Relaxed structures: amorphous SiO2/HfO2 with an oxide layer of 75% Sn and 25% Ta

Each slab has the added oxide between SiO2 below and HfO2 above. Learned potentials melted, quenched and relaxed it. DFT then relaxed only its middle, for up to 12 steps.

A slab (Hf24O113Si24Sn6Ta2), relaxed in r2SCAN:
169
Lattice="10.5 0 0 0 10.5 0 0 0 30" pbc="T T F"
O 0.204 5.249 5.493
O 2.096 7.242 5.626
O 9.776 2.42 5.748
O 10 7.893 5.849
O 7.37 8.236 5.831
O 7.091 1.838 5.894
O 4.869 7.239 5.962
O 8.949 10.359 5.957
Si 0.604 6.722 6.114
Si 10.411 3.842 6.33
Si 8.625 1.405 6.38
Si 8.78 8.806 6.43
O 4.255 3.054 6.498
Si 3.409 7.758 6.471
O 3.461 9.398 6.495
Si 6.324 7.329 6.684
Si 5.748 2.313 6.781
O 1.421 3.504 6.913
O 7.015 5.874 6.873
O 9.135 4.276 7.243
O 5.224 0.851 7.302
Si 2.862 2.906 7.42
Si 3.783 0.12 7.527
O 2.651 1.291 7.489
O 6.499 3.457 7.653
Si 7.624 4.631 7.697
O 0.657 6.54 7.731
O 3.221 7.095 7.949
O 8.755 1.414 8.023
O 6.136 8.044 8.148
O 8.639 8.682 8.078
Si 1.826 6.92 8.772
O 3.176 3.6 8.878
Si 7.291 8.768 9.038
O 3.758 9.966 8.988
O 7.843 4.937 9.261
O 7.026 10.352 9.285
Si 8.111 1.042 9.435
O 1.27 8.191 9.609
O 2.151 5.804 9.863
O 7.543 2.385 10.109
Si 2.828 4.401 10.235
O 9.285 0.442 10.325
O 7.513 8.006 10.438
Si 7.939 3.899 10.564
O 4.982 8.481 10.635
Si 4.037 9.783 10.564
O 1.68 3.624 11.052
O 4.201 4.64 11.062
O 9.456 3.843 11.234
Si 1.343 8.524 11.189
O 4.731 0.512 11.39
O 2.695 9.381 11.386
Si 6.266 7.999 11.486
O 6.788 4.21 11.669
Si 9.903 0.371 11.789
O 0.148 9.449 11.781
Si 0.352 3.253 11.886
O 0.366 1.639 11.958
O 5.913 6.542 12.004
Si 5.431 5.015 12.065
O 1.138 7.221 12.145
O 6.521 9.012 12.703
O 8.804 0.354 12.957
Sn 5.413 0.027 13.191
O 0.629 3.735 13.418
O 8.771 7.628 13.375
O 4.911 4.794 13.587
Sn 0.178 7.772 13.797
O 3.803 10.351 14.209
O 6.677 0.934 14.353
Si 8.296 0.946 14.377
O 0.894 9.493 14.419
O 8.814 2.464 14.537
O 2.488 7.215 14.458
O 8.123 5.007 14.585
Si 1.265 3.199 14.829
Sn 3.618 5.59 14.825
O 5.845 7.471 14.84
Sn 7.793 6.899 14.918
O 1.365 1.602 15.128
O 2.688 3.895 15.066
Sn 2.719 9.095 15.197
O 8.97 0.111 15.623
O 9.857 7.225 15.702
Ta 8.852 3.858 15.857
O 0.216 3.676 15.979
Sn 0.283 0.421 16.283
O 4.172 5.966 16.673
O 7.038 6.314 16.744
Ta 5.527 7.761 16.72
O 3.986 8.834 16.688
O 1.408 5.964 16.764
O 1.541 9.51 16.849
O 7.901 2.868 17.062
Si 10.441 6.511 17.094
O 6.804 9.046 17.05
O 9.299 5.341 17.395
O 0.6 1.042 18.246
Hf 2.73 5.438 18.19
O 0.194 7.55 18.349
O 3.708 3.631 18.375
O 8.568 0.496 18.592
O 5.645 7.246 18.634
O 3.18 0.499 18.71
O 6.003 0.616 18.708
O 6.401 4.022 18.781
O 1.204 4.077 18.756
Hf 7.311 5.858 18.758
O 2.943 7.383 18.803
Hf 2.185 9.198 18.826
Hf 7.329 2.17 18.869
Hf 2.284 2.297 19.031
O 8.207 7.637 18.963
Hf 7.357 9.446 19.015
O 8.972 2.547 20.008
Hf 9.99 0.631 20.072
O 8.863 5.555 20.076
Hf 4.68 0.469 20.211
Hf 4.902 3.939 20.171
Hf 10.311 4.177 20.216
O 3.601 5.502 20.167
Hf 9.837 7.518 20.195
Hf 4.501 7.338 20.279
O 3.617 9.202 20.364
O 0.887 9.383 20.357
O 3.641 2.275 20.524
O 8.911 9.419 20.484
O 0.942 2.223 20.625
O 6.121 5.819 20.641
O 6.117 9.297 20.623
O 6.196 2.251 20.663
O 0.783 5.931 20.699
O 5 0.551 22.294
O 10.252 0.552 22.293
O 5 4.051 22.296
O 10.251 4.05 22.291
O 5.001 7.55 22.292
O 10.25 7.557 22.292
O 7.529 0.549 22.493
O 2.279 0.555 22.488
O 7.527 4.048 22.489
O 2.279 4.054 22.489
O 2.278 7.556 22.485
O 7.528 7.552 22.491
Hf 1.165 2.304 22.776
Hf 6.413 2.298 22.779
Hf 1.165 5.806 22.773
Hf 6.414 5.8 22.778
Hf 1.162 9.306 22.774
Hf 6.414 9.301 22.779
Hf 3.748 0.552 23.879
Hf 9.002 0.55 23.881
Hf 9.001 4.049 23.877
Hf 3.75 4.053 23.881
Hf 3.748 7.554 23.876
Hf 9.001 7.553 23.879
O 10.296 2.304 24.249
O 10.297 5.805 24.246
O 5.039 9.301 24.247
O 10.292 9.306 24.248
O 2.603 2.305 24.305
O 5.045 2.301 24.253
O 7.854 2.301 24.306
O 2.604 5.806 24.3
O 5.047 5.805 24.252
O 7.856 5.8 24.301
O 2.598 9.305 24.304
O 7.85 9.301 24.312

A slab (Hf24O113Si24Sn6Ta2), relaxed in r2SCAN:
169
Lattice="10.5 0 0 0 10.5 0 0 0 29" pbc="T T F"
O 7.592 0.254 5.011
O 5.003 0.852 5.002
O 8.409 8.034 5.016
O 10.147 10.115 5.237
O 2.281 0.068 5.288
O 7.334 5.437 5.388
O 4.732 4.597 5.451
Si 8.635 9.6 5.539
O 6.743 2.852 5.557
Si 6.46 1.243 5.671
O 2.041 4.934 5.725
Si 3.574 0.929 5.8
O 3.147 2.494 5.755
O 9.927 5.965 5.821
Si 8.407 6.592 5.847
Si 6.264 4.363 6.006
Si 3.355 4.049 6.139
Si 0.918 10.482 6.186
Si 0.693 5.272 6.592
O 0.814 1.424 6.908
O 8.428 9.501 7.148
O 3.861 0.274 7.275
O 6.341 0.931 7.264
O 0.218 3.897 7.257
O 7.872 6.981 7.339
O 0.94 9.397 7.39
O 5.873 8.886 7.455
O 6.105 4.55 7.638
O 3.555 4.084 7.765
O 1.153 6.205 7.82
Si 7.405 8.448 7.843
Si 5.293 10.36 7.916
Si 0.314 2.493 7.998
O 9.287 2.164 8.391
Si 4.897 4.13 8.679
Si 0.51 9.494 8.978
O 1.353 2.633 9.217
O 5.292 2.708 9.371
Si 0.754 6.557 9.375
O 0.07 8.007 9.353
O 7.514 8.377 9.446
O 5.285 10.355 9.509
O 9.764 10.43 9.48
Si 9.17 1.41 9.836
O 4.75 5.235 9.813
O 1.825 9.893 9.831
O 7.65 1.654 10.296
O 10.124 5.737 10.295
O 2.131 6.519 10.255
Si 6.245 2.384 10.663
Si 1.201 2.524 10.833
O 10.151 2.017 11
Si 7.267 7.965 10.982
Si 5.294 10.256 11.128
Si 5.558 5.259 11.215
O 6.399 6.61 11.173
O 2.335 1.48 11.326
Si 2.326 10.361 11.297
O 6.381 3.855 11.37
O 5.546 1.286 11.636
O 6.436 9.21 11.63
O 3.818 9.778 11.569
O 1.485 3.855 11.653
O 8.692 7.6 11.678
Si 9.567 6.223 11.78
Sn 2.171 5.623 11.983
O 4.268 5.311 12.251
O 1.336 9.891 12.469
O 8.723 5.077 12.559
O 0.415 6.437 12.712
O 6.432 5.378 13.786
Si 8.001 5.025 14.027
O 2.488 5.611 13.96
Sn 4.531 5.495 14.306
Sn 1.259 10.466 14.341
O 4.684 10.037 14.402
O 4.565 7.412 14.486
O 9.865 10.128 14.595
O 8.198 3.58 14.732
O 2.045 1.668 14.849
O 2.258 8.842 14.927
O 8.763 6.178 14.964
Si 3.875 8.745 15.017
Sn 0.731 5.99 15.064
O 4.233 4.306 15.821
O 7.242 1.233 15.896
O 7.147 9.181 15.851
Ta 5.623 0.056 16.029
O 1.173 4.287 16.014
Sn 2.741 2.977 16.169
Ta 8.837 10.328 16.2
O 4.421 1.499 16.409
Sn 7.414 3.211 16.516
O 4.38 8.98 16.546
O 9.91 1.312 16.629
O 6.832 5.18 16.61
Hf 7.773 7.144 16.612
O 9.444 8.534 16.735
O 6.11 7.228 17.739
O 5.949 3.131 17.958
O 5.856 10.412 17.966
O 3.167 2.979 18.136
Hf 5.328 5.324 18.099
O 8.825 6.529 18.147
O 8.573 3.269 18.161
O 8.483 10.452 18.197
O 0.814 6.607 18.358
O 3.745 6.651 18.4
O 0.577 3.223 18.489
O 0.545 10.096 18.486
Hf 4.703 8.555 18.648
O 3.433 10.287 18.593
Hf 10.046 1.435 18.705
Hf 4.64 1.506 18.666
Hf 10.054 4.95 18.828
Hf 10.065 8.289 18.776
O 6.189 4.946 19.763
Hf 2.087 3.222 19.946
Hf 7.314 3.295 19.921
Hf 2.271 6.609 19.879
Hf 7.37 10.241 19.92
O 6.211 1.522 20.003
O 6.064 8.816 20.01
Hf 2.004 10.121 19.96
O 1.021 1.425 20.159
O 1.034 8.31 20.199
O 8.767 1.538 20.326
O 3.456 4.867 20.341
O 0.986 4.985 20.272
O 3.478 8.399 20.34
O 8.851 8.75 20.286
O 3.548 1.654 20.376
O 8.859 4.668 20.368
O 2.348 3.222 22.019
O 7.597 3.226 22.03
O 2.346 6.726 22.023
O 7.593 6.728 22.036
O 2.344 10.217 22.019
O 7.591 10.221 22.032
O 4.877 3.221 22.22
O 10.124 3.223 22.224
O 4.876 6.722 22.217
O 10.122 6.723 22.224
O 4.873 10.219 22.225
O 10.12 10.219 22.228
Hf 3.764 1.47 22.502
Hf 9.012 1.471 22.514
Hf 3.762 4.971 22.502
Hf 9.01 4.972 22.517
Hf 3.759 8.47 22.505
Hf 9.006 8.471 22.518
Hf 1.102 3.219 23.607
Hf 6.347 3.22 23.614
Hf 1.097 6.72 23.61
Hf 6.341 6.721 23.617
Hf 1.1 10.217 23.609
Hf 6.345 10.219 23.617
O 2.395 1.468 23.973
O 5.2 1.472 24.036
O 7.642 1.473 23.985
O 10.455 1.471 24.036
O 2.395 4.967 23.976
O 5.198 4.973 24.033
O 7.641 4.968 23.991
O 10.454 4.973 24.038
O 2.395 8.473 23.983
O 5.198 8.467 24.036
O 7.641 8.475 23.996
O 10.453 8.468 24.04

A slab (Hf24O113Si24Sn6Ta2), relaxed in r2SCAN:
169
Lattice="10.5 0 0 0 10.5 0 0 0 30" pbc="T T F"
O 1.678 7.81 5.431
O 2.26 10.498 5.664
O 1.025 2.388 5.874
O 1.518 5.007 5.929
O 9.948 6.637 5.896
O 4.038 8.484 6.083
O 7.526 5.428 6.202
Si 1.042 6.544 6.213
Si 2.509 8.99 6.189
Si 2.102 1.363 6.539
O 3.497 2.172 6.529
O 5.747 3.474 6.604
Si 0.705 3.779 6.649
O 9.637 4.157 6.622
O 5.216 6.1 6.564
O 5.687 0.768 6.689
Si 9.001 5.64 6.751
Si 6.244 4.941 7.05
Si 4.978 2.168 7.143
Si 4.938 7.596 7.092
O 6.199 8.6 7.364
O 2.074 9.091 7.742
O 1.365 6.654 7.812
Si 6.011 10.142 7.83
O 1.629 1.094 8.088
O 8.922 6.267 8.242
O 0.963 3.523 8.251
O 7.383 0.137 8.498
O 9.574 1.588 8.547
O 4.189 7.248 8.46
O 6.573 4.87 8.657
Si 1.471 7.997 8.737
O 4.911 2.234 8.787
Si 0.591 2.062 8.891
O 4.709 10.22 8.856
O 10.448 8.305 9.164
Si 8.236 1.189 9.366
Si 9.162 7.319 9.498
O 7.49 2.591 9.56
Si 4.638 1.012 9.809
Si 6.834 3.982 9.975
Si 3.812 7.251 10.009
O 7.865 7.992 10.021
O 2.326 7.861 10.091
O 3.794 5.703 10.403
O 0.885 2.101 10.483
O 3.302 1.126 10.711
O 9.833 6.318 10.724
O 5.464 3.714 10.815
O 8.649 0.603 10.861
O 5.851 0.864 10.873
O 7.804 4.645 11.085
O 4.666 8.044 11.139
Si 2.225 2.141 11.376
Si 4.2 4.533 11.38
O 2.888 3.6 11.51
Si 8.822 5.684 11.761
Si 8.768 0.324 12.416
O 7.948 6.794 12.581
Sn 5.456 0.625 12.725
Si 4.323 8.252 12.702
O 4.665 5.057 12.845
O 9.375 9.364 12.826
O 1.881 1.676 12.885
O 9.578 4.887 13.009
O 4.094 9.814 13.073
O 3.058 7.384 13.17
O 7.343 0.462 13.349
O 9.55 1.409 13.326
O 5.688 7.914 13.526
O 4.838 2.181 13.634
Si 7.003 7.083 13.798
O 0.014 7.349 14.186
Si 9.557 8.632 14.244
Hf 5.302 3.945 14.299
Si 10.274 4.853 14.434
O 1.347 5.237 14.517
Sn 1.915 2.516 14.61
O 7.236 3.308 14.68
O 6.678 5.818 14.728
Sn 1.948 7.127 14.729
O 7.964 8.162 14.735
O 10.476 3.213 14.876
Hf 8.494 1.752 14.972
O 3.422 3.661 15.188
O 10.013 9.54 15.482
O 2.388 8.921 15.609
O 9.413 5.122 15.839
O 2.034 1.079 15.863
O 7.613 0.35 16.213
O 3.399 6.419 16.261
O 5.358 4.434 16.394
Hf 7.356 4.794 16.392
O 5.218 8.708 16.423
O 10.01 1.426 16.611
Sn 7.176 8.874 16.567
Hf 0.968 10.224 16.73
O 8.198 2.953 16.9
O 1.701 3.738 16.98
Hf 10.253 3.463 17.117
Ta 3.486 4.461 17.068
Ta 3.528 8.244 17.138
O 7.703 6.979 17.227
O 1.427 7.606 17.447
Hf 8.453 1.068 18.129
O 2.634 9.865 18.061
O 7.328 9.717 18.397
O 10.119 10.213 18.439
O 4.048 3.321 18.465
O 7.103 4.76 18.492
O 10.171 5.048 18.598
O 2.84 5.481 18.677
O 4.141 8.056 18.932
O 9.751 2.495 18.961
Hf 1.106 6.577 19.023
Hf 8.21 6.391 19.095
O 7.109 1.932 19.466
O 9.777 7.536 19.552
Hf 3.142 4.047 20.139
O 6.92 7.431 20.068
Sn 3.111 9.4 20.078
O 1.672 2.759 20.193
Hf 6.757 3.705 20.166
Hf 10.386 9.355 20.224
Sn 10.453 3.742 20.321
O 1.612 8.049 20.268
Hf 6.705 9.332 20.253
O 5.046 4.611 20.737
O 8.511 4.791 20.692
O 4.901 10.193 20.665
O 8.516 10.161 20.742
O 1.384 5.233 20.769
O 1.52 10.479 20.756
O 3.248 3.82 22.396
O 6.75 3.82 22.397
O 10.25 3.822 22.399
O 3.249 9.07 22.384
O 6.747 9.072 22.385
O 10.25 9.075 22.383
O 3.248 1.096 22.579
O 6.749 1.097 22.583
O 10.249 1.101 22.581
O 3.249 6.344 22.59
O 6.75 6.345 22.589
O 10.25 6.347 22.579
Hf 1.498 5.23 22.88
Hf 4.999 5.23 22.881
Hf 8.5 5.229 22.881
Hf 1.498 10.482 22.867
Hf 4.998 10.48 22.865
Hf 8.499 10.483 22.866
Hf 3.249 2.562 23.975
Hf 6.749 2.562 23.977
Hf 10.249 2.563 23.979
Hf 3.249 7.819 23.972
Hf 6.75 7.819 23.971
Hf 10.25 7.817 23.966
O 4.998 3.855 24.35
O 1.498 9.108 24.337
O 4.997 9.109 24.338
O 8.496 9.108 24.335
O 1.499 1.413 24.398
O 4.997 1.414 24.395
O 8.499 1.413 24.399
O 1.5 3.856 24.352
O 8.498 3.855 24.353
O 1.494 6.668 24.401
O 5 6.669 24.404
O 8.503 6.67 24.401

A slab (Hf24O113Si24Sn6Ta2), relaxed in r2SCAN:
169
Lattice="10.5 0 0 0 10.5 0 0 0 30" pbc="T T F"
O 5.72 2.302 5.449
O 0.426 2.668 5.384
O 3.056 2.138 5.506
O 8.345 2.953 5.537
O 6.562 4.777 6.015
Si 6.883 3.196 6.144
Si 9.728 3.36 6.245
Si 4.426 1.811 6.297
Si 1.737 2.535 6.34
O 4.343 6.039 6.339
O 10.031 4.957 6.37
O 3.531 8.483 6.417
O 1.696 6.511 6.518
O 4.562 0.267 6.673
Si 3.181 6.99 6.919
O 1.871 3.975 7.108
Si 5.746 5.693 7.064
Si 0.891 5.282 7.21
O 1.403 1.349 7.416
Si 4.098 9.515 7.54
O 6.633 6.939 7.552
O 4.299 2.592 7.72
O 6.863 2.815 7.739
O 9.836 2.84 7.799
O 9.449 0.381 8.274
Si 0.095 1.511 8.371
O 5.412 4.876 8.425
O 5.341 8.984 8.429
Si 5.512 3.273 8.539
O 3.284 7.019 8.554
O 7.892 8.933 8.601
O 0.522 5.616 8.748
O 2.936 9.624 8.692
Si 6.588 8.017 8.756
Si 8.593 10.106 9.446
Si 2.853 8.259 9.558
O 1.297 7.907 9.799
O 0.573 1.661 9.889
O 5.52 2.742 10.015
Si 0.863 6.393 10.122
O 6.58 7.18 10.161
O 7.518 0.365 10.44
O 9.68 9.485 10.481
O 3.765 8.4 10.843
O 2.029 5.684 11.024
O 10.086 6.496 11.127
Si 0.979 1.798 11.431
O 6.541 4.756 11.416
Si 5.927 3.279 11.471
O 2.537 1.308 11.598
Si 6.611 6.378 11.583
O 0.817 3.303 11.9
Si 10.303 9.683 11.925
Si 6.838 0.502 11.972
O 6.894 2.165 12.084
O 1.28 9.097 12.144
O 6.629 9.229 12.176
O 4.971 0.448 12.298
O 10.472 0.772 12.268
O 4.507 3.092 12.258
O 7.964 6.744 12.442
Si 3.828 1.638 12.499
Sn 4.694 8.634 12.522
O 5.414 6.807 12.557
Sn 1.547 4.929 12.748
Si 9.608 6.769 12.655
O 9.436 8.582 12.925
O 7.813 0.349 13.364
O 9.776 5.199 13.358
O 0.774 6.984 13.508
Si 1.602 8.465 13.608
O 3.175 8.307 13.729
O 3.208 4.799 13.832
O 3.275 1.789 14.041
Sn 7.63 8.838 14.012
O 8.876 2.846 14.155
O 1.003 3.738 14.47
Si 9.906 4.004 14.485
O 5.609 8.974 14.574
O 0.961 9.503 14.701
O 8.093 7.005 14.928
Sn 8.491 1.178 15.136
Ta 3.162 3.428 15.08
O 8.313 9.791 15.652
O 5.718 0.752 15.894
Si 5.063 9.784 15.872
Sn 1.537 0.29 16.05
O 10.328 1.433 16.099
O 4.75 3.37 16.086
O 9.639 4.559 16.062
O 3.437 9.904 16.109
O 2.183 7.435 16.309
O 2.326 2.112 16.411
Sn 8.402 6.083 16.545
O 2.362 4.654 16.553
O 7.872 2.43 16.729
O 5.294 8.834 17.208
Hf 5.924 2.127 17.32
Ta 1.372 6.138 17.293
O 10.026 6.877 17.534
Hf 9.78 2.604 17.77
O 1.459 9.853 17.838
Hf 3.167 8.597 17.852
Hf 2.696 3.208 18.149
O 6.633 0.439 18.386
O 7.788 5.61 18.351
O 9.194 0.844 18.489
O 4.224 1.94 18.484
O 0.756 4.449 18.517
O 0.935 1.972 18.743
O 3.946 4.688 18.668
O 2.207 6.893 18.75
Hf 5.843 9.239 19.206
O 3.857 9.997 19.153
O 6.674 2.94 19.286
O 4.548 7.619 19.286
Hf 9.197 7.279 19.459
O 7.583 8.328 19.46
Hf 0.368 10.496 19.626
O 9.15 3.136 19.84
O 0.038 8.565 19.763
Hf 7.746 1.256 19.907
Hf 3.871 5.92 20.088
Hf 7.459 4.559 20.176
Hf 3.801 1.12 20.302
O 2.589 2.883 20.273
Hf 0.802 3.769 20.454
O 5.787 0.411 20.731
O 9.148 5.694 20.723
O 2.022 0.345 20.77
O 2.017 5.379 20.835
O 5.768 5.461 20.763
O 9.274 0.409 20.858
O 0.436 4.161 22.45
O 3.938 4.161 22.447
O 0.435 9.413 22.439
O 3.937 9.413 22.44
O 7.441 9.408 22.442
O 7.445 4.159 22.45
O 0.435 1.439 22.634
O 3.939 1.439 22.636
O 7.438 1.436 22.631
O 0.433 6.687 22.642
O 3.935 6.686 22.643
O 7.438 6.685 22.642
Hf 2.185 0.325 22.92
Hf 5.687 0.322 22.923
Hf 9.187 0.319 22.92
Hf 2.183 5.572 22.933
Hf 5.686 5.574 22.934
Hf 9.186 5.568 22.937
Hf 0.435 2.904 24.029
Hf 3.938 2.908 24.029
Hf 7.439 2.901 24.029
Hf 0.434 8.16 24.026
Hf 3.934 8.161 24.026
Hf 7.437 8.158 24.028
O 2.186 1.758 24.448
O 9.185 1.753 24.45
O 2.188 4.199 24.404
O 5.685 4.2 24.403
O 9.187 4.196 24.412
O 2.183 9.453 24.392
O 5.682 9.454 24.398
O 9.186 9.451 24.398
O 5.691 1.758 24.452
O 2.183 7.011 24.456
O 5.686 7.013 24.456
O 9.184 7.009 24.459

A slab (Hf24O113Si24Sn6Ta2), relaxed in r2SCAN:
169
Lattice="10.5 0 0 0 10.5 0 0 0 30" pbc="T T F"
O 8.34 2.939 5.414
O 9.342 5.638 5.654
O 2.795 9.296 5.844
O 4.373 0.968 6.002
O 0.444 3.66 6.012
O 0.24 7.899 5.978
Si 9.357 4.074 6.1
O 2.63 5.498 6.119
O 7.881 7.636 6.375
O 5.598 9.187 6.425
O 5.832 3.13 6.543
Si 9.432 7.019 6.521
Si 4.148 9.952 6.55
O 2.979 3.093 6.619
Si 1.805 4.212 6.744
O 5.072 6.774 6.712
Si 1.552 8.604 6.717
Si 7.42 2.819 6.822
Si 4.413 2.364 6.851
Si 6.339 7.835 6.989
Si 3.541 6.37 7.167
O 8.438 3.956 7.498
O 2.469 7.542 7.582
O 0.802 9.751 7.581
O 7.462 1.465 7.756
O 9.897 6.681 8.061
O 3.784 10.035 8.142
O 1.189 4.68 8.201
O 4.423 2.023 8.439
O 3.766 5.393 8.442
O 6.7 7.83 8.566
Si 0.62 0.262 8.82
O 9.77 1.144 8.806
O 1.883 1.278 8.82
Si 3.447 0.871 9.004
Si 0.252 5.694 9.062
Si 8.202 1.289 9.21
O 8.252 2.684 9.993
O 9.665 4.949 9.992
Si 4.096 5.467 10.024
O 1.046 6.738 9.983
O 5.688 5.844 10.106
Si 6.37 7.311 10.086
O 0.601 9.723 10.074
O 7.886 0.143 10.354
O 3.921 0.731 10.527
O 3.519 4.124 10.682
O 3.48 6.803 10.719
Si 9.376 3.584 10.788
O 7.819 7.147 10.761
O 0.337 2.924 11.038
O 5.602 8.369 11.121
Si 1.983 6.868 11.303
Si 0.347 9.115 11.534
O 5.829 2.443 11.717
Si 8.384 0.086 11.933
Si 4.518 1.447 11.864
Sn 2.015 3.64 11.945
O 9.864 7.889 12.005
O 1.741 8.381 11.954
O 8.387 3.818 12.093
Si 8.325 7.544 12.216
O 9.958 10.337 12.208
O 1.714 5.622 12.26
Si 5.777 9.125 12.549
O 7.57 9.173 12.504
O 5.178 0.104 12.61
O 3.271 2.179 12.579
Si 7.181 2.789 12.581
O 7.907 1.331 12.783
O 7.968 6.567 13.383
O 0.87 3.587 13.568
O 5.483 8.354 13.919
O 6.783 3.483 13.974
Hf 7.539 5.11 14.786
O 1.481 5.958 15.138
Ta 0.683 4.022 15.313
O 6.056 6.197 15.322
O 9.497 5.427 15.395
Si 5.383 7.666 15.429
O 9.047 8.556 15.431
Sn 10.402 7.183 15.538
O 2.268 2.837 15.582
O 9.756 2.893 15.683
O 7.39 0.71 15.949
O 3.851 7.461 15.881
O 6.206 8.466 16.617
O 7.314 4.109 16.657
Sn 8.301 2.231 16.822
Sn 8.026 9.583 16.855
O 4.599 1.444 16.999
O 4.138 4.577 17.045
Hf 2.64 6.314 16.994
O 1.022 7.753 17.036
Ta 3.367 2.783 17.071
O 1.26 4.551 17.244
O 9.49 0.749 17.57
Hf 6.019 4.42 18.218
O 2.104 2.242 18.409
O 7.046 2.42 18.448
O 3.953 6.803 18.537
O 9.02 8.906 18.499
O 6.575 6.324 18.623
O 6.763 9.915 18.612
O 9.725 2.961 18.812
O 9.47 6.232 18.765
O 1.558 6.327 18.918
Hf 5.497 8.121 18.945
O 4.208 9.805 18.874
O 1.216 9.852 18.893
Hf 5.451 1 19.001
Sn 0.372 1.163 19.01
O 4.578 2.984 18.962
Sn 0.251 4.693 19.061
Hf 0.326 8.015 19.096
O 7.033 4.396 20.068
Hf 8.042 6.258 20.221
Hf 8.159 2.715 20.302
O 1.725 4.35 20.343
Hf 8.113 9.731 20.263
Hf 2.781 9.866 20.337
Hf 3.055 2.857 20.371
Hf 3.026 6.335 20.358
O 6.952 8.056 20.43
O 6.955 1.036 20.535
O 9.501 0.932 20.573
O 1.721 1.187 20.601
O 1.788 8.093 20.589
O 4.268 1.062 20.726
O 9.457 4.585 20.784
O 4.193 4.67 20.82
O 4.346 7.987 20.75
O 9.522 8.074 20.765
O 3.113 2.81 22.421
O 8.365 2.81 22.412
O 3.115 6.309 22.423
O 8.366 6.309 22.411
O 3.113 9.812 22.422
O 8.364 9.811 22.412
O 0.392 2.807 22.612
O 5.639 2.805 22.617
O 0.393 6.307 22.61
O 5.64 6.305 22.615
O 0.391 9.805 22.613
O 5.639 9.806 22.617
Hf 4.526 1.056 22.909
Hf 9.778 1.056 22.897
Hf 4.526 4.555 22.908
Hf 9.778 4.556 22.896
Hf 4.528 8.055 22.907
Hf 9.779 8.056 22.896
Hf 1.861 2.805 24.004
Hf 7.115 2.805 23.998
Hf 1.861 6.305 24.004
Hf 7.115 6.304 23.998
Hf 1.861 9.805 24.005
Hf 7.115 9.804 23.999
O 0.715 1.056 24.425
O 3.156 1.059 24.381
O 5.969 1.055 24.43
O 8.408 1.058 24.369
O 0.714 4.557 24.426
O 3.155 4.556 24.38
O 5.968 4.555 24.429
O 8.408 4.558 24.367
O 0.714 8.054 24.426
O 3.156 8.058 24.378
O 5.968 8.055 24.43
O 8.407 8.057 24.366
